Relaxed point defects in RaY2Se4 (Pnma)

Each is one defect in a periodic cell, named by the atoms that it adds and removes. Nearby atoms may have rearranged, and its site needn't be the most stable one. Unless it was free, the lattice is the bulk crystal's, which may come from another functional.

One Se vacancy (Ra12Se47Y24, charge +2), relaxed in r2SCAN:
83
Lattice="0 -12.6784 0 -12.9769 0 0 0 0 -15.2745" pbc="T T T"
Se -4.888 -11.622 -14.941
Se -4.881 -7.391 -14.943
Se -4.881 -3.176 -14.943
Se -1.069 -11.622 -14.127
Se -1.063 -7.402 -14.048
Se -1.062 -3.162 -14.048
Y -7.498 -11.622 -13.779
Y -7.488 -7.385 -13.761
Y -7.488 -3.18 -13.762
Y -12.14 -9.521 -13.643
Y -12.132 -5.282 -13.6
Y -12.14 -1.043 -13.644
Se -10.287 -11.622 -12.881
Se -10.288 -7.401 -12.882
Se -10.288 -3.165 -12.883
Ra -3.385 -9.498 -12.811
Ra -3.371 -5.284 -12.75
Ra -3.385 -1.069 -12.811
Se -6.809 -9.505 -11.976
Se -6.785 -5.281 -11.961
Se -6.808 -1.059 -11.977
Se -0.244 -9.583 -10.894
Se -0.283 -5.283 -10.919
Se -0.245 -0.982 -10.895
Ra -9.797 -9.457 -10.264
Ra -9.798 -1.109 -10.263
Ra -9.843 -5.284 -10.157
Se -3.942 -11.622 -10.125
Se -3.795 -7.431 -10.016
Se -3.796 -3.135 -10.014
Y -1.338 -11.622 -9.295
Y -5.724 -9.469 -9.301
Y -5.633 -5.283 -9.297
Y -5.725 -1.095 -9.301
Y -0.999 -7.407 -9.169
Y -0.999 -3.156 -9.169
Se -7.688 -11.621 -8.785
Se -7.574 -7.376 -8.804
Se -7.574 -3.19 -8.804
Se -11.356 -7.451 -7.971
Se -11.357 -3.115 -7.968
Se -1.442 -9.607 -7.285
Se -1.567 -5.282 -7.298
Se -1.442 -0.959 -7.284
Se -5.414 -9.513 -6.503
Se -5.42 -5.283 -6.482
Se -5.414 -1.052 -6.503
Y -11.917 -5.285 -6.166
Y -7.298 -11.622 -5.976
Y -7.325 -7.386 -5.982
Y -7.326 -3.179 -5.983
Y -11.977 -9.295 -5.879
Y -11.977 -1.27 -5.877
Se -9.199 -9.531 -5.273
Se -9.2 -1.035 -5.272
Se -9.166 -5.282 -5.225
Ra -3.128 -11.622 -5.113
Ra -3.14 -7.397 -5.142
Ra -3.142 -3.168 -5.142
Se -12.597 -11.621 -4.394
Se -12.696 -7.271 -4.261
Se -12.698 -3.298 -4.264
Se -6.182 -11.623 -3.326
Se -6.184 -7.405 -3.333
Se -6.186 -3.163 -3.332
Ra -9.599 -11.621 -2.492
Ra -9.605 -7.379 -2.471
Ra -9.605 -3.184 -2.47
Se -2.666 -9.511 -2.431
Se -2.693 -5.283 -2.422
Se -2.667 -1.055 -2.431
Y -0.825 -11.623 -1.667
Y -0.885 -7.387 -1.579
Y -5.469 -5.284 -1.552
Y -0.885 -3.18 -1.58
Y -5.465 -9.509 -1.548
Y -5.466 -1.058 -1.548
Se -11.924 -9.497 -1.182
Se -11.924 -1.071 -1.182
Se -11.936 -5.283 -1.128
Se -8.073 -9.502 -0.363
Se -8.075 -5.282 -0.357
Se -8.074 -1.063 -0.363

One Ra vacancy (Ra11Se48Y24, charge -2), relaxed in r2SCAN:
83
Lattice="0 -12.6784 0 -12.9769 0 0 0 0 -15.2745" pbc="T T T"
Se -4.923 -11.623 -14.898
Se -4.914 -7.388 -14.907
Se -4.915 -3.181 -14.908
Se -1.072 -11.623 -14.171
Se -1.066 -7.382 -14.102
Se -1.065 -3.183 -14.104
Y -7.525 -11.623 -13.742
Y -7.516 -7.393 -13.749
Y -7.517 -3.173 -13.748
Y -12.163 -9.519 -13.634
Y -12.144 -5.282 -13.609
Y -12.162 -1.045 -13.633
Se -10.31 -11.622 -12.861
Se -10.305 -7.403 -12.864
Se -10.305 -3.165 -12.863
Ra -3.355 -9.515 -12.794
Ra -3.367 -5.285 -12.765
Ra -3.356 -1.055 -12.793
Se -6.814 -9.506 -11.962
Se -6.806 -5.283 -11.961
Se -6.813 -1.059 -11.962
Se -0.316 -9.518 -10.967
Se -0.316 -1.048 -10.966
Se -0.308 -5.284 -10.945
Ra -9.857 -5.285 -10.151
Se -3.827 -11.622 -10.104
Ra -9.86 -9.511 -10.141
Se -3.815 -7.399 -10.07
Se -3.816 -3.171 -10.072
Ra -9.859 -1.056 -10.143
Y -5.657 -9.519 -9.275
Y -5.644 -5.285 -9.274
Y -5.655 -1.05 -9.276
Y -1.064 -11.622 -9.119
Y -1.022 -7.414 -9.14
Y -1.021 -3.153 -9.141
Se -7.566 -11.623 -8.794
Se -7.562 -7.383 -8.827
Se -7.561 -3.185 -8.827
Se -11.384 -11.624 -8.019
Se -11.367 -7.384 -7.999
Se -11.368 -3.183 -7.999
Se -1.574 -9.506 -7.31
Se -1.61 -5.283 -7.256
Se -1.572 -1.061 -7.31
Se -5.413 -9.497 -6.5
Se -5.384 -5.283 -6.461
Se -5.413 -1.071 -6.502
Y -11.97 -9.529 -6.117
Y -11.968 -5.284 -6.109
Y -11.969 -1.038 -6.116
Y -7.196 -11.622 -5.952
Y -7.291 -7.414 -6.009
Y -7.293 -3.151 -6.007
Se -9.151 -9.51 -5.265
Se -9.15 -1.056 -5.264
Se -9.16 -5.284 -5.239
Ra -3.11 -7.59 -5.099
Ra -3.109 -2.978 -5.098
Se -12.572 -11.622 -4.324
Se -12.653 -7.406 -4.323
Se -12.652 -3.162 -4.323
Se -6.253 -11.624 -3.256
Se -6.18 -7.402 -3.308
Se -6.181 -3.169 -3.307
Ra -9.619 -11.622 -2.537
Ra -9.61 -7.412 -2.537
Ra -9.611 -3.152 -2.538
Se -2.665 -5.285 -2.43
Se -2.681 -9.461 -2.264
Se -2.681 -1.107 -2.264
Y -0.889 -11.623 -1.781
Y -0.828 -7.402 -1.647
Y -0.829 -3.168 -1.649
Y -5.466 -9.528 -1.544
Y -5.446 -5.286 -1.543
Y -5.466 -1.04 -1.544
Se -11.903 -9.512 -1.168
Se -11.884 -5.285 -1.152
Se -11.905 -1.057 -1.167
Se -8.079 -5.282 -0.373
Se -8.089 -9.502 -0.344
Se -8.09 -1.066 -0.345

One Y vacancy (Ra12Se48Y23, charge -3), relaxed in r2SCAN:
83
Lattice="0 -12.6784 0 -12.9769 0 0 0 0 -15.2745" pbc="T T T"
Se -4.882 -7.397 -14.891
Se -4.883 -3.17 -14.892
Se -4.878 -11.622 -14.841
Se -1.072 -11.621 -14.137
Se -1.072 -7.403 -14.109
Se -1.071 -3.16 -14.11
Y -7.502 -7.407 -13.755
Y -7.502 -3.157 -13.755
Y -7.511 -11.621 -13.743
Y -12.146 -9.517 -13.636
Y -12.156 -5.281 -13.611
Y -12.145 -1.043 -13.635
Se -10.307 -11.621 -12.855
Se -10.309 -7.399 -12.871
Se -10.31 -3.166 -12.871
Ra -3.372 -9.51 -12.726
Ra -3.373 -5.284 -12.749
Ra -3.373 -1.058 -12.726
Se -6.787 -9.482 -11.99
Se -6.811 -5.282 -11.964
Se -6.788 -1.08 -11.991
Se -0.304 -9.516 -10.959
Se -0.323 -5.282 -10.959
Se -0.305 -1.048 -10.959
Ra -9.81 -9.535 -10.112
Se -3.824 -7.392 -10.073
Ra -9.851 -5.284 -10.148
Se -3.825 -3.175 -10.074
Ra -9.809 -1.031 -10.112
Se -3.792 -11.621 -10.032
Y -5.659 -5.284 -9.259
Y -5.708 -9.567 -9.211
Y -1.048 -7.409 -9.168
Y -1.048 -3.155 -9.168
Y -5.705 -1.001 -9.214
Y -1.008 -11.622 -9.135
Se -7.553 -11.622 -8.877
Se -7.58 -7.38 -8.815
Se -7.579 -3.186 -8.813
Se -11.381 -11.621 -7.982
Se -11.409 -7.383 -8.024
Se -11.409 -3.181 -8.024
Se -1.576 -9.502 -7.285
Se -1.586 -5.281 -7.298
Se -1.575 -1.062 -7.284
Se -5.345 -9.366 -6.501
Se -5.449 -5.281 -6.458
Se -5.347 -1.196 -6.502
Y -11.915 -9.488 -6.08
Y -11.919 -5.282 -6.11
Y -11.914 -1.076 -6.079
Y -7.319 -7.477 -5.978
Y -7.32 -3.086 -5.975
Ra -3.35 -11.62 -5.207
Se -9.274 -9.336 -5.187
Se -9.16 -5.284 -5.228
Se -9.275 -1.227 -5.185
Ra -3.146 -7.379 -5.14
Ra -3.146 -3.183 -5.141
Se -12.697 -11.622 -4.352
Se -12.723 -7.356 -4.324
Se -12.724 -3.208 -4.326
Se -6.17 -7.391 -3.274
Se -6.167 -3.177 -3.274
Se -6.09 -11.621 -3.236
Ra -9.441 -11.62 -2.81
Ra -9.621 -7.385 -2.531
Ra -9.621 -3.177 -2.533
Se -2.66 -9.513 -2.406
Se -2.674 -5.283 -2.354
Se -2.66 -1.05 -2.406
Y -0.792 -11.623 -1.705
Y -0.824 -7.417 -1.662
Y -0.827 -3.15 -1.663
Y -5.457 -9.55 -1.527
Y -5.465 -5.284 -1.516
Y -5.458 -1.015 -1.528
Se -11.871 -9.521 -1.177
Se -11.873 -1.046 -1.177
Se -11.916 -5.282 -1.147
Se -8.086 -9.519 -0.365
Se -8.086 -1.046 -0.366
Se -8.079 -5.281 -0.348

One Y vacancy (Ra12Se48Y23, charge -2, atomic moments summing to 0.6 μB), relaxed in r2SCAN:
83
Lattice="0 -12.6784 0 -12.9769 0 0 0 0 -15.2745" pbc="T T T"
Se -4.895 -7.408 -14.883
Se -4.895 -3.159 -14.884
Se -4.885 -11.624 -14.842
Se -1.063 -11.62 -14.139
Se -1.066 -7.405 -14.11
Se -1.066 -3.158 -14.111
Y -7.525 -11.623 -13.766
Y -7.506 -7.408 -13.739
Y -7.507 -3.157 -13.739
Y -12.139 -9.517 -13.643
Y -12.156 -5.281 -13.614
Y -12.139 -1.045 -13.642
Se -10.305 -7.396 -12.864
Se -10.305 -3.167 -12.863
Se -10.305 -11.621 -12.837
Ra -3.365 -5.284 -12.777
Ra -3.36 -9.514 -12.744
Ra -3.359 -1.053 -12.743
Se -6.81 -5.281 -11.958
Se -6.809 -9.531 -11.939
Se -6.809 -1.036 -11.94
Se -0.312 -9.516 -10.96
Se -0.32 -5.281 -10.956
Se -0.312 -1.049 -10.96
Ra -9.868 -9.494 -10.121
Se -3.802 -7.357 -10.088
Ra -9.853 -5.281 -10.144
Se -3.803 -3.204 -10.089
Ra -9.866 -1.067 -10.121
Se -3.787 -11.62 -10.036
Y -5.67 -5.28 -9.262
Y -5.599 -9.465 -9.225
Y -1.031 -7.405 -9.163
Y -1.032 -3.16 -9.163
Y -5.6 -1.093 -9.224
Y -1.005 -11.621 -9.137
Se -7.462 -11.616 -8.972
Se -7.572 -7.391 -8.816
Se -7.573 -3.169 -8.812
Se -11.359 -11.622 -7.988
Se -11.406 -7.376 -8.013
Se -11.406 -3.186 -8.016
Se -1.588 -9.503 -7.284
Se -1.596 -5.282 -7.295
Se -1.588 -1.06 -7.284
Se -5.402 -9.416 -6.51
Se -5.454 -5.283 -6.462
Se -5.391 -1.151 -6.511
Y -11.92 -9.485 -6.076
Y -11.938 -5.281 -6.101
Y -11.921 -1.078 -6.077
Y -7.346 -7.458 -5.969
Y -7.343 -3.103 -5.966
Ra -3.317 -11.621 -5.18
Se -9.277 -9.339 -5.195
Se -9.171 -5.282 -5.231
Se -9.278 -1.229 -5.194
Ra -3.156 -7.387 -5.133
Ra -3.154 -3.175 -5.133
Se -12.699 -11.622 -4.357
Se -12.731 -7.361 -4.327
Se -12.734 -3.203 -4.328
Se -6.169 -7.392 -3.275
Se -6.169 -3.18 -3.274
Se -6.088 -11.624 -3.246
Ra -9.439 -11.624 -2.814
Ra -9.621 -7.385 -2.529
Ra -9.621 -3.18 -2.527
Se -2.663 -9.511 -2.403
Se -2.684 -5.284 -2.354
Se -2.664 -1.054 -2.402
Y -0.793 -11.624 -1.706
Y -0.827 -7.415 -1.661
Y -0.828 -3.153 -1.661
Y -5.457 -9.555 -1.529
Y -5.467 -5.284 -1.511
Y -5.457 -1.013 -1.529
Se -11.873 -9.522 -1.182
Se -11.875 -1.046 -1.18
Se -11.916 -5.283 -1.148
Se -8.087 -9.514 -0.353
Se -8.086 -1.054 -0.355
Se -8.079 -5.284 -0.323

One interstitial Se atom (Ra12Se49Y24, charge -2), relaxed in r2SCAN:
85
Lattice="0 -12.6784 0 -12.9769 0 0 0 0 -15.2745" pbc="T T T"
Se -4.832 -3.173 -15.059
Se -4.922 -11.595 -14.979
Se -4.923 -7.426 -14.98
Se -1.064 -11.611 -14.167
Se -1.064 -7.406 -14.165
Se -1.064 -3.169 -14.155
Y -7.58 -11.581 -13.844
Y -7.579 -7.437 -13.844
Y -12.168 -9.509 -13.664
Y -12.136 -5.264 -13.628
Y -12.134 -1.075 -13.629
Y -7.244 -3.169 -13.469
Se -10.361 -11.599 -12.921
Se -10.362 -7.418 -12.926
Ra -3.349 -5.362 -12.909
Se -10.268 -3.171 -12.886
Ra -3.349 -0.982 -12.915
Ra -3.387 -9.51 -12.783
Se -6.804 -9.51 -12.03
Se -7.085 -5.593 -11.935
Se -7.092 -0.749 -11.934
Se -5.066 -3.168 -11.435
Se -0.314 -9.509 -10.981
Se -0.369 -5.245 -10.963
Se -0.368 -1.095 -10.964
Ra -9.812 -9.509 -10.197
Ra -9.898 -5.305 -10.16
Ra -9.899 -1.037 -10.158
Se -3.804 -11.643 -10.094
Se -3.804 -7.379 -10.093
Y -5.632 -5.138 -9.403
Y -5.632 -1.202 -9.403
Y -5.674 -9.51 -9.342
Y -1.029 -11.621 -9.192
Y -1.029 -7.398 -9.192
Y -1.021 -3.17 -9.06
Se -7.551 -11.618 -8.826
Se -7.551 -7.402 -8.824
Se -7.681 -3.172 -8.782
Se -3.709 -3.171 -8.623
Se -11.361 -11.598 -8.022
Se -11.361 -7.421 -8.023
Se -11.371 -3.171 -7.956
Se -1.59 -9.51 -7.298
Se -1.471 -5.405 -7.212
Se -1.47 -0.937 -7.213
Se -5.419 -9.509 -6.517
Se -5.486 -5.344 -6.477
Se -5.485 -0.998 -6.478
Y -11.941 -9.509 -6.139
Y -11.896 -5.304 -6.091
Y -11.896 -1.038 -6.091
Y -7.339 -11.611 -6.037
Y -7.34 -7.408 -6.036
Y -7.306 -3.171 -6.006
Ra -3.149 -3.171 -5.287
Ra -3.15 -11.623 -5.162
Se -9.182 -9.51 -5.211
Ra -3.15 -7.397 -5.161
Se -9.146 -5.283 -5.204
Se -9.145 -1.057 -5.203
Se -12.637 -11.601 -4.33
Se -12.636 -7.419 -4.33
Se -12.642 -3.171 -4.335
Se -6.179 -3.171 -3.354
Se -6.185 -11.616 -3.349
Se -6.186 -7.408 -3.347
Ra -9.606 -11.652 -2.531
Ra -9.607 -7.365 -2.532
Se -2.675 -5.295 -2.452
Ra -9.576 -3.169 -2.463
Se -2.671 -9.51 -2.447
Se -2.675 -1.046 -2.45
Y -0.821 -11.626 -1.698
Y -0.823 -7.396 -1.697
Y -0.845 -3.172 -1.71
Y -5.471 -9.511 -1.593
Y -5.496 -5.283 -1.578
Y -5.496 -1.059 -1.576
Se -11.9 -9.51 -1.202
Se -11.91 -5.279 -1.177
Se -11.909 -1.065 -1.177
Se -8.117 -9.509 -0.476
Se -8.052 -5.24 -0.342
Se -8.052 -1.102 -0.341

One interstitial Se atom (Ra12Se49Y24, charge -1, atomic moments summing to 0.6 μB), relaxed in r2SCAN:
85
Lattice="0 -12.6784 0 -12.9769 0 0 0 0 -15.2745" pbc="T T T"
Se -4.942 -11.594 -14.981
Se -4.941 -7.427 -14.981
Se -4.903 -3.172 -14.997
Se -1.065 -11.6 -14.16
Se -1.066 -7.418 -14.159
Se -1.083 -3.17 -14.153
Y -7.571 -11.597 -13.814
Y -7.571 -7.421 -13.815
Y -12.154 -9.508 -13.657
Y -7.46 -3.171 -13.696
Y -12.16 -5.276 -13.639
Y -12.16 -1.063 -13.639
Se -10.347 -11.613 -12.904
Se -10.347 -7.405 -12.905
Ra -3.352 -5.382 -12.942
Se -10.314 -3.171 -12.902
Ra -3.353 -0.962 -12.944
Ra -3.386 -9.511 -12.786
Se -6.813 -9.509 -12.02
Se -6.994 -5.421 -12
Se -6.996 -0.92 -11.999
Se -4.728 -3.17 -11.151
Se -0.315 -9.509 -10.98
Se -0.365 -5.249 -10.969
Se -0.364 -1.092 -10.97
Ra -9.83 -9.509 -10.18
Ra -9.871 -5.297 -10.173
Ra -9.871 -1.044 -10.172
Se -3.808 -11.648 -10.096
Se -3.809 -7.373 -10.095
Y -5.658 -9.51 -9.34
Y -5.64 -5.192 -9.345
Y -5.639 -1.148 -9.346
Y -1.025 -11.624 -9.193
Y -1.026 -7.395 -9.192
Y -0.952 -3.17 -9.085
Se -7.545 -11.623 -8.838
Se -7.545 -7.396 -8.839
Se -7.644 -3.171 -8.784
Se -3.705 -3.171 -8.636
Se -11.366 -11.608 -8.024
Se -11.367 -7.411 -8.024
Se -11.346 -3.171 -7.96
Se -1.591 -9.51 -7.307
Se -1.481 -5.373 -7.222
Se -1.481 -0.968 -7.222
Se -5.424 -9.51 -6.521
Se -5.475 -5.338 -6.456
Se -5.475 -1.004 -6.458
Y -11.947 -9.51 -6.143
Y -11.901 -5.306 -6.091
Y -11.901 -1.034 -6.091
Y -7.343 -11.61 -6.033
Y -7.343 -7.41 -6.035
Y -7.311 -3.171 -6
Ra -3.142 -11.618 -5.158
Se -9.183 -9.509 -5.233
Ra -3.142 -7.402 -5.158
Se -9.147 -5.286 -5.216
Ra -3.135 -3.171 -5.21
Se -9.147 -1.055 -5.214
Se -12.65 -11.601 -4.334
Se -12.649 -7.42 -4.335
Se -12.65 -3.17 -4.337
Se -6.195 -11.618 -3.35
Se -6.197 -7.405 -3.35
Se -6.185 -3.172 -3.344
Ra -9.623 -11.632 -2.545
Ra -9.623 -7.385 -2.546
Ra -9.611 -3.17 -2.512
Se -2.683 -9.51 -2.437
Se -2.686 -5.291 -2.433
Se -2.686 -1.051 -2.431
Y -0.828 -11.622 -1.695
Y -0.829 -7.401 -1.694
Y -0.84 -3.172 -1.698
Y -5.49 -9.51 -1.595
Y -5.498 -5.287 -1.581
Y -5.498 -1.056 -1.581
Se -11.908 -9.51 -1.197
Se -11.916 -5.283 -1.181
Se -11.916 -1.06 -1.181
Se -8.121 -9.509 -0.439
Se -8.092 -5.267 -0.388
Se -8.091 -1.073 -0.387

One interstitial Ra atom (Ra13Se48Y24, charge +2), loosely relaxed in r2SCAN:
85
Lattice="0 -12.6784 0 -12.9769 0 0 0 0 -15.2745" pbc="T T T"
Se -4.938 -11.597 -14.96
Se -4.935 -7.422 -14.959
Se -4.979 -3.171 -14.868
Se -0.966 -11.535 -14.211
Se -0.971 -7.481 -14.205
Se -1.061 -3.171 -14.157
Y -7.803 -3.168 -13.954
Y -7.565 -11.559 -13.819
Y -7.56 -7.454 -13.815
Y -12.033 -9.507 -13.68
Y -12.094 -5.302 -13.671
Y -12.091 -1.038 -13.673
Ra -3.091 -5.549 -13.103
Ra -3.084 -0.794 -13.12
Se -10.302 -11.632 -12.864
Se -10.301 -7.383 -12.863
Ra -3.37 -9.511 -12.803
Se -10.378 -3.172 -12.826
Se -6.809 -9.51 -11.987
Se -7.025 -5.406 -11.99
Se -7.056 -0.932 -11.993
Ra -5.131 -3.154 -11.626
Se -0.314 -9.511 -11.023
Se -0.356 -5.257 -11.009
Se -0.357 -1.086 -11.011
Ra -9.857 -9.511 -10.164
Se -3.825 -11.68 -10.141
Se -3.822 -7.352 -10.135
Ra -9.858 -5.29 -10.118
Ra -9.865 -1.051 -10.116
Y -5.642 -9.513 -9.32
Y -1 -11.614 -9.216
Y -0.998 -7.408 -9.215
Y -0.925 -3.171 -9.118
Se -3.744 -3.174 -8.964
Y -5.597 -5.466 -8.941
Se -7.406 -3.17 -8.857
Y -5.597 -0.878 -8.93
Se -7.564 -11.588 -8.752
Se -7.562 -7.435 -8.753
Se -11.373 -11.612 -8.033
Se -11.372 -7.408 -8.035
Se -11.321 -3.172 -7.976
Se -1.612 -9.511 -7.347
Se -1.522 -5.363 -7.283
Se -1.522 -0.981 -7.283
Se -5.402 -9.51 -6.493
Y -11.978 -9.51 -6.168
Se -5.463 -5.346 -6.247
Se -5.462 -0.997 -6.24
Y -11.937 -5.307 -6.117
Y -11.937 -1.036 -6.117
Y -7.356 -3.172 -5.957
Y -7.357 -11.557 -5.93
Y -7.357 -7.463 -5.931
Se -9.164 -5.293 -5.267
Se -9.164 -1.048 -5.264
Se -9.214 -9.509 -5.232
Ra -3.087 -3.172 -5.238
Ra -3.094 -11.596 -5.122
Ra -3.094 -7.424 -5.123
Se -12.661 -11.606 -4.365
Se -12.661 -7.415 -4.364
Se -12.679 -3.172 -4.368
Se -6.207 -11.604 -3.304
Se -6.208 -7.416 -3.304
Se -6.209 -3.173 -3.305
Ra -9.65 -11.619 -2.56
Ra -9.65 -7.395 -2.562
Ra -9.667 -3.17 -2.607
Se -2.682 -9.51 -2.415
Se -2.699 -5.286 -2.383
Se -2.697 -1.055 -2.381
Y -0.806 -11.612 -1.742
Y -0.809 -7.408 -1.74
Y -0.838 -3.173 -1.717
Y -5.471 -9.509 -1.578
Y -5.488 -5.299 -1.582
Y -5.489 -1.043 -1.584
Se -11.882 -9.508 -1.228
Se -11.914 -5.278 -1.204
Se -11.914 -1.067 -1.205
Se -8.122 -9.507 -0.421
Se -8.131 -5.305 -0.433
Se -8.131 -1.035 -0.437

One interstitial Y atom (Ra12Se48Y25, charge +2, atomic moments summing to 0.7 μB), relaxed in r2SCAN:
85
Lattice="0 -12.6784 0 -12.9769 0 0 0 0 -15.2745" pbc="T T T"
Se -4.88 -11.612 -14.944
Se -4.877 -7.405 -14.947
Se -4.854 -3.171 -14.916
Se -1.062 -11.592 -14.2
Se -1.054 -7.422 -14.211
Se -0.899 -3.177 -13.987
Y -12.002 -5.532 -13.851
Y -7.468 -11.602 -13.763
Y -7.464 -7.415 -13.764
Y -12.03 -0.807 -13.823
Y -7.433 -3.169 -13.742
Y -12.149 -9.507 -13.645
Se -10.254 -11.558 -12.879
Se -10.245 -7.47 -12.885
Ra -3.364 -9.509 -12.763
Ra -3.369 -5.334 -12.815
Se -10.306 -3.172 -12.763
Ra -3.377 -1.013 -12.814
Se -6.782 -9.508 -11.961
Se -6.782 -5.301 -11.971
Se -6.786 -1.036 -11.97
Y -12.705 -3.198 -11.359
Se -0.308 -5.745 -11.111
Se -0.347 -0.653 -11.069
Se -0.325 -9.515 -10.959
Se -3.88 -3.17 -10.174
Se -3.815 -11.627 -10.056
Ra -9.853 -9.51 -10.127
Se -3.814 -7.393 -10.057
Ra -9.721 -5.397 -10.106
Ra -9.729 -0.951 -10.106
Y -5.626 -9.51 -9.288
Y -5.652 -5.304 -9.291
Y -5.657 -1.035 -9.292
Y -1.075 -11.506 -9.091
Y -1.074 -7.51 -9.095
Se -7.533 -11.594 -8.797
Se -7.53 -7.425 -8.795
Se -7.561 -3.17 -8.821
Y -1.489 -3.136 -8.712
Se -11.619 -3.172 -8.33
Se -11.402 -11.608 -8.005
Se -11.404 -7.409 -8.007
Se -1.62 -9.504 -7.183
Se -1.652 -5.411 -7.174
Se -1.648 -0.896 -7.146
Se -5.423 -9.506 -6.469
Se -5.416 -5.276 -6.482
Se -5.414 -1.06 -6.483
Y -11.957 -5.298 -6.159
Y -11.926 -9.507 -6.095
Y -11.95 -1.034 -6.149
Y -7.313 -11.623 -5.992
Y -7.315 -7.391 -5.991
Y -7.306 -3.168 -6.016
Se -9.184 -5.264 -5.315
Se -9.181 -1.069 -5.31
Se -9.155 -9.508 -5.246
Ra -3.193 -11.594 -5.054
Ra -3.188 -7.408 -5.065
Ra -3.169 -3.165 -5.039
Se -12.642 -11.636 -4.354
Se -12.649 -7.377 -4.363
Se -12.674 -3.167 -4.387
Se -6.197 -11.64 -3.309
Se -6.195 -7.379 -3.31
Se -6.189 -3.17 -3.313
Ra -9.583 -7.398 -2.551
Ra -9.572 -3.166 -2.583
Ra -9.584 -11.617 -2.546
Se -2.676 -9.508 -2.402
Se -2.668 -5.273 -2.359
Se -2.667 -1.063 -2.355
Y -0.81 -11.593 -1.735
Y -0.812 -7.429 -1.742
Y -0.816 -3.17 -1.7
Y -5.479 -9.509 -1.546
Y -5.482 -5.281 -1.529
Y -5.482 -1.058 -1.527
Se -11.891 -5.272 -1.298
Se -11.892 -1.068 -1.275
Se -11.869 -9.51 -1.194
Se -8.071 -9.508 -0.373
Se -8.105 -5.263 -0.331
Se -8.102 -1.075 -0.332

Se in place of one Ra atom (Ra11Se49Y24, charge -2), relaxed in r2SCAN:
84
Lattice="0 -12.6784 0 -12.9769 0 0 0 0 -15.2745" pbc="T T T"
Se -4.995 -11.586 -14.893
Se -4.938 -7.356 -14.919
Se -4.989 -3.176 -14.883
Se -1.073 -11.587 -14.167
Se -1.08 -7.36 -14.131
Se -1.067 -3.181 -14.15
Y -7.543 -7.37 -13.773
Y -7.57 -11.584 -13.736
Y -12.172 -9.492 -13.658
Y -7.569 -3.165 -13.74
Y -12.189 -1.031 -13.666
Y -12.162 -5.265 -13.633
Se -10.341 -11.606 -12.876
Se -10.318 -7.382 -12.882
Se -10.34 -3.15 -12.871
Ra -3.369 -9.492 -12.824
Ra -3.376 -5.264 -12.784
Ra -3.377 -1.034 -12.803
Se -6.833 -9.477 -11.98
Se -6.83 -5.272 -11.979
Se -6.84 -1.038 -11.979
Se -0.328 -9.519 -10.997
Se -0.322 -5.275 -10.975
Se -0.334 -1.04 -10.997
Ra -9.863 -9.503 -10.175
Ra -9.863 -5.273 -10.182
Ra -9.872 -1.044 -10.167
Se -3.836 -11.611 -10.13
Se -3.825 -7.388 -10.103
Se -3.823 -3.162 -10.084
Y -5.662 -9.508 -9.301
Y -5.659 -5.28 -9.312
Y -5.666 -1.039 -9.298
Y -1.028 -7.422 -9.189
Y -1.016 -3.144 -9.177
Y -1.072 -11.618 -9.143
Se -7.568 -7.38 -8.851
Se -7.568 -3.174 -8.854
Se -7.569 -11.612 -8.813
Se -11.389 -11.615 -8.061
Se -11.363 -7.374 -8.06
Se -11.369 -3.168 -8.034
Se -1.567 -9.5 -7.341
Se -1.588 -5.307 -7.31
Se -1.576 -1.059 -7.326
Se -5.405 -9.496 -6.53
Se -5.403 -5.303 -6.507
Se -5.414 -1.073 -6.528
Y -11.945 -9.498 -6.171
Y -11.94 -5.294 -6.161
Y -11.969 -1.011 -6.135
Y -7.189 -11.619 -5.979
Y -7.291 -7.422 -6.037
Y -7.297 -3.145 -6.042
Se -9.135 -9.498 -5.304
Se -9.146 -5.282 -5.276
Se -9.142 -1.046 -5.295
Ra -3.134 -3.132 -5.25
Ra -3.104 -7.62 -5.111
Se -12.43 -11.539 -4.363
Se -12.651 -7.391 -4.358
Se -12.595 -3.198 -4.383
Se -2.339 -0.426 -3.583
Se -6.276 -11.592 -3.267
Se -6.182 -7.379 -3.328
Se -6.168 -3.142 -3.331
Ra -9.619 -11.586 -2.563
Ra -9.61 -7.396 -2.581
Ra -9.605 -3.148 -2.587
Se -2.667 -5.251 -2.472
Se -2.701 -9.406 -2.224
Y -0.876 -11.587 -1.798
Y -0.828 -7.381 -1.674
Y -0.754 -3.192 -1.742
Y -5.457 -5.263 -1.561
Y -5.487 -9.497 -1.549
Y -5.65 -1.009 -1.525
Se -2.833 -1.307 -1.426
Se -11.903 -9.476 -1.193
Se -11.865 -5.279 -1.175
Se -11.913 -1.039 -1.211
Se -8.119 -9.472 -0.361
Se -8.096 -5.262 -0.4
Se -8.189 -1.049 -0.326
